Relaxed structures: Fm-3m NbN(100) on R-3m Sr2NI(10-14)

12 cells of NbN(100) on 3 of Sr2NI(10-14), with [011] along [20-2-1]; the film is strained by −3.6% and −3.8% in the plane and +1.6% along its normal. The learned potential PET-MAD placed the film on the substrate, for up to three pairs of terminations. DFT then relaxed up to 6 Å on each side of the interface, with the rest of the substrate held and the rest of the film rigid, and the same atoms of each slab alone.

The interface (21 I, 93 N, 72 Nb and 42 Sr atoms), relaxed in r2SCAN+rVV10:
228
Lattice="0 8.9908 0 -12.0082 0 0 0 0 46.08" pbc="T T F"
I -8.008 2.681 6.69
I -4.006 2.681 6.69
I -0.003 2.681 6.69
Sr -10.005 5.628 6.863
Sr -6.002 5.628 6.863
Sr -2 5.628 6.863
N -8.008 7.154 7.328
N -4.005 7.154 7.328
N -0.003 7.154 7.328
Sr -10.01 8.935 7.391
Sr -6.007 8.935 7.391
Sr -2.004 8.935 7.391
Sr -8.009 7.328 9.795
Sr -4.007 7.328 9.795
Sr -0.004 7.328 9.795
N -10.009 0.099 10.028
N -6.007 0.099 10.028
N -2.004 0.099 10.028
I -10.007 4.502 9.982
I -6.004 4.502 9.982
I -2.002 4.502 9.982
Sr -12.007 1.787 10.279
Sr -8.004 1.787 10.279
Sr -4.001 1.787 10.279
Sr -10.007 0.141 12.664
Sr -6.004 0.141 12.664
Sr -2.001 0.141 12.664
N -8.005 1.863 12.979
N -4.003 1.863 12.979
N 0 1.863 12.979
I -8.005 6.358 12.979
I -4.003 6.358 12.979
I 0 6.358 12.979
Sr -10.007 3.584 13.294
Sr -6.004 3.584 13.294
Sr -2.001 3.584 13.294
Sr -8.005 1.923 15.637
Sr -4.003 1.923 15.637
Sr 0 1.923 15.637
N -10.007 3.645 15.952
N -6.004 3.645 15.952
N -2.001 3.645 15.952
I -10.007 8.14 15.952
I -6.004 8.14 15.952
I -2.001 8.14 15.952
Sr -8.005 5.366 16.268
Sr -4.003 5.366 16.268
Sr 0 5.366 16.268
Sr -10.007 3.705 18.61
Sr -6.004 3.705 18.61
Sr -2.001 3.705 18.61
I -8.005 0.931 18.926
I -4.003 0.931 18.926
I 0 0.931 18.926
N -8.005 5.427 18.926
N -4.003 5.427 18.926
N 0 5.427 18.926
Sr -10.007 7.148 19.241
Sr -6.004 7.148 19.241
Sr -2.001 7.148 19.241
Sr -8.037 5.506 21.62
Sr -3.972 5.506 21.62
Sr -0.001 5.535 21.604
I -6.006 2.717 21.843
N -9.934 7.223 21.786
N -2.079 7.223 21.785
I -9.979 2.724 21.95
I -2.033 2.724 21.95
N -6.007 7.308 21.989
Sr -0.004 8.896 22.103
Sr -8.079 8.877 22.189
Sr -3.935 8.876 22.19
N -0.004 0.143 24.475
Sr -6.009 7.273 24.655
I -0.004 4.647 24.797
Sr -6.011 1.99 24.953
I -8.05 4.692 24.977
I -3.968 4.692 24.976
Sr -10.204 7.428 25.039
Sr -1.811 7.427 25.042
N -7.849 0.127 25.225
N -4.174 0.127 25.224
Sr -10.239 1.79 25.204
Sr -1.78 1.79 25.205
Nb -7.642 0.061 27.138
Nb -4.382 0.061 27.137
N -0.01 7.441 27.248
N -0.009 1.731 27.267
N -6.012 7.552 27.319
N -6.013 1.575 27.403
N -9.107 7.578 27.596
N -2.921 7.578 27.595
N -9.104 1.555 27.652
N -2.924 1.555 27.651
N -6.014 4.557 27.881
Nb -7.516 6.123 28.03
Nb -4.51 6.119 28.031
Nb -10.68 0.066 28.134
Nb -1.349 0.066 28.136
Nb -7.537 3.015 28.081
Nb -4.491 3.018 28.082
N -2.936 4.569 28.148
N -9.091 4.569 28.151
N -0.012 4.574 28.201
Nb -10.612 2.975 28.296
Nb -1.418 2.974 28.298
Nb -10.609 6.175 28.26
Nb -1.421 6.175 28.262
Nb -6.015 7.565 29.848
N -7.505 0.073 29.917
N -4.523 0.073 29.911
Nb -6.014 1.568 29.871
Nb -8.984 1.57 30.041
Nb -3.044 1.569 30.041
Nb -8.978 7.574 30.013
Nb -3.052 7.574 30.013
Nb -6.008 4.559 30.057
Nb -9 4.569 30.249
Nb -3.047 4.569 30.247
N -10.491 0.072 30.328
N -1.537 0.072 30.329
Nb -0.009 1.572 30.346
N -7.5 3.075 30.298
N -4.531 3.066 30.301
Nb -0.003 4.564 30.348
N -7.5 6.057 30.258
N -4.531 6.066 30.261
Nb -0.009 7.559 30.33
N -10.498 3.076 30.518
N -1.53 3.085 30.515
N -10.497 6.06 30.49
N -1.531 6.052 30.487
N -6.015 1.504 32.03
N -6.015 7.616 32.006
N -8.919 7.606 32.148
N -3.109 7.606 32.148
N -8.92 1.519 32.178
N -3.107 1.518 32.179
N -8.899 4.567 32.599
N -6.014 4.568 32.596
N -3.131 4.567 32.598
N -0.011 1.521 32.66
N -0.01 7.602 32.656
Nb -10.367 0.062 32.796
Nb -7.438 0.061 32.789
Nb -4.59 0.061 32.79
Nb -1.661 0.062 32.796
Nb -7.441 2.932 32.802
Nb -4.587 2.931 32.803
Nb -10.368 2.967 32.835
Nb -1.66 2.969 32.834
N -0.009 4.566 32.776
Nb -10.364 6.169 32.828
Nb -7.444 6.199 32.8
Nb -4.585 6.201 32.801
Nb -1.664 6.168 32.827
N -10.517 0.07 34.964
N -7.515 0.07 34.964
N -4.513 0.07 34.964
N -1.511 0.07 34.964
Nb -9.016 1.569 34.963
Nb -6.014 1.569 34.963
Nb -3.012 1.569 34.963
Nb -0.01 1.569 34.963
N -10.517 3.067 34.964
N -7.515 3.067 34.964
N -4.513 3.067 34.964
N -1.511 3.067 34.964
Nb -9.016 4.566 34.963
Nb -6.014 4.566 34.963
Nb -3.012 4.566 34.963
Nb -0.01 4.566 34.963
N -10.517 6.064 34.964
N -7.515 6.064 34.964
N -4.513 6.064 34.964
N -1.511 6.064 34.964
Nb -9.016 7.563 34.963
Nb -6.014 7.563 34.963
Nb -3.012 7.563 34.963
Nb -0.01 7.563 34.963
N -9.015 1.568 37.151
N -6.013 1.568 37.151
N -3.011 1.568 37.151
N -0.009 1.568 37.151
N -9.015 4.565 37.151
N -6.013 4.565 37.151
N -3.011 4.565 37.151
N -0.009 4.565 37.151
N -9.015 7.562 37.151
N -6.013 7.562 37.151
N -3.011 7.562 37.151
N -0.009 7.562 37.151
Nb -10.517 0.07 37.397
Nb -7.515 0.07 37.397
Nb -4.513 0.07 37.397
Nb -1.511 0.07 37.397
Nb -10.517 3.067 37.397
Nb -7.515 3.067 37.397
Nb -4.513 3.067 37.397
Nb -1.511 3.067 37.397
Nb -10.517 6.064 37.397
Nb -7.515 6.064 37.397
Nb -4.513 6.064 37.397
Nb -1.511 6.064 37.397
Nb -9.009 1.561 39.331
Nb -6.007 1.561 39.331
Nb -3.005 1.561 39.331
Nb -0.003 1.561 39.331
Nb -9.009 4.558 39.331
Nb -6.007 4.558 39.331
Nb -3.005 4.558 39.331
Nb -0.003 4.558 39.331
Nb -9.009 7.555 39.331
Nb -6.007 7.555 39.331
Nb -3.005 7.555 39.331
Nb -0.003 7.555 39.331
N -10.51 0.064 39.648
N -7.508 0.064 39.648
N -4.506 0.064 39.648
N -1.504 0.064 39.648
N -10.51 3.061 39.648
N -7.508 3.061 39.648
N -4.506 3.061 39.648
N -1.504 3.061 39.648
N -10.51 6.058 39.648
N -7.508 6.058 39.648
N -4.506 6.058 39.648
N -1.504 6.058 39.648

The strained slab of Fm-3m NbN(100) alone (72 N and 72 Nb atoms), relaxed in r2SCAN+rVV10:
144
Lattice="0 8.9908 0 -12.0082 0 0 0 0 25.6" pbc="T T F"
N -8.983 1.395 6.678
N -2.979 1.395 6.678
N -11.986 1.394 6.751
N -5.981 1.394 6.75
N -9.004 7.38 6.949
N -3 7.38 6.948
N -12.007 4.393 6.985
N -8.963 4.4 6.951
N -6.002 4.393 6.985
N -2.959 4.4 6.952
N -11.965 7.388 6.984
N -5.961 7.388 6.984
Nb -7.495 2.844 7.166
Nb -1.491 2.844 7.167
Nb -10.472 2.86 7.197
Nb -4.468 2.86 7.197
Nb -10.472 8.936 7.166
Nb -7.495 8.92 7.196
Nb -4.468 8.935 7.165
Nb -1.491 8.92 7.196
Nb -10.479 5.853 7.335
Nb -7.487 5.928 7.335
Nb -4.475 5.853 7.335
Nb -1.484 5.928 7.335
Nb -11.984 1.396 9.142
Nb -8.985 1.395 9.084
Nb -5.981 1.395 9.141
Nb -2.979 1.394 9.084
N -7.485 2.939 9.295
N -1.481 2.939 9.295
Nb -11.892 4.395 9.262
Nb -9.078 4.407 9.275
Nb -5.886 4.394 9.262
Nb -3.075 4.407 9.276
Nb -8.887 7.373 9.276
Nb -6.077 7.387 9.261
Nb -2.884 7.375 9.275
Nb -0.072 7.385 9.261
N -10.482 8.841 9.294
N -4.478 8.842 9.293
N -10.483 2.838 9.399
N -4.478 2.836 9.398
N -7.484 8.945 9.397
N -1.478 8.944 9.397
N -7.476 5.773 9.51
N -1.474 5.774 9.51
N -10.489 6.006 9.51
N -4.486 6.008 9.51
N -8.985 1.395 11.2
N -2.979 1.393 11.199
N -11.985 1.396 11.428
N -5.981 1.395 11.427
N -11.977 4.268 11.562
N -5.971 4.267 11.562
N -8.989 4.425 11.588
N -2.986 4.425 11.588
N -8.978 7.356 11.587
N -2.974 7.357 11.587
N -11.995 7.513 11.56
N -5.992 7.514 11.56
Nb -10.414 2.814 11.805
Nb -7.548 2.821 11.796
Nb -4.41 2.812 11.805
Nb -1.545 2.821 11.796
Nb -10.594 5.903 11.784
Nb -7.372 5.878 11.784
Nb -4.59 5.904 11.784
Nb -1.369 5.879 11.784
Nb -10.419 8.959 11.796
Nb -7.553 8.969 11.805
Nb -4.416 8.959 11.797
Nb -1.547 8.968 11.805
Nb -11.985 1.395 13.926
Nb -8.983 1.395 13.926
Nb -5.981 1.395 13.926
Nb -2.979 1.395 13.926
N -10.484 2.893 13.927
N -7.482 2.893 13.927
N -4.48 2.893 13.927
N -1.478 2.893 13.927
Nb -11.985 4.392 13.926
Nb -8.983 4.392 13.926
Nb -5.981 4.392 13.926
Nb -2.979 4.392 13.926
N -10.484 5.89 13.927
N -7.482 5.89 13.927
N -4.48 5.89 13.927
N -1.478 5.89 13.927
Nb -11.985 7.389 13.926
Nb -8.983 7.389 13.926
Nb -5.981 7.389 13.926
Nb -2.979 7.389 13.926
N -10.484 8.887 13.927
N -7.482 8.887 13.927
N -4.48 8.887 13.927
N -1.478 8.887 13.927
N -11.984 1.393 16.114
N -8.982 1.393 16.114
N -5.98 1.393 16.114
N -2.978 1.393 16.114
N -11.984 4.39 16.114
N -8.982 4.39 16.114
N -5.98 4.39 16.114
N -2.978 4.39 16.114
N -11.984 7.387 16.114
N -8.982 7.387 16.114
N -5.98 7.387 16.114
N -2.978 7.387 16.114
Nb -10.484 2.893 16.36
Nb -7.482 2.893 16.36
Nb -4.48 2.893 16.36
Nb -1.478 2.893 16.36
Nb -10.484 5.89 16.36
Nb -7.482 5.89 16.36
Nb -4.48 5.89 16.36
Nb -1.478 5.89 16.36
Nb -10.484 8.887 16.36
Nb -7.482 8.887 16.36
Nb -4.48 8.887 16.36
Nb -1.478 8.887 16.36
Nb -11.978 1.387 18.294
Nb -8.976 1.387 18.294
Nb -5.974 1.387 18.294
Nb -2.972 1.387 18.294
Nb -11.978 4.384 18.294
Nb -8.976 4.384 18.294
Nb -5.974 4.384 18.294
Nb -2.972 4.384 18.294
Nb -11.978 7.381 18.294
Nb -8.976 7.381 18.294
Nb -5.974 7.381 18.294
Nb -2.972 7.381 18.294
N -10.477 2.887 18.611
N -7.475 2.887 18.611
N -4.473 2.887 18.611
N -1.471 2.887 18.611
N -10.477 5.884 18.611
N -7.475 5.884 18.611
N -4.473 5.884 18.611
N -1.471 5.884 18.611
N -10.477 8.881 18.611
N -7.475 8.881 18.611
N -4.473 8.881 18.611
N -1.471 8.881 18.611
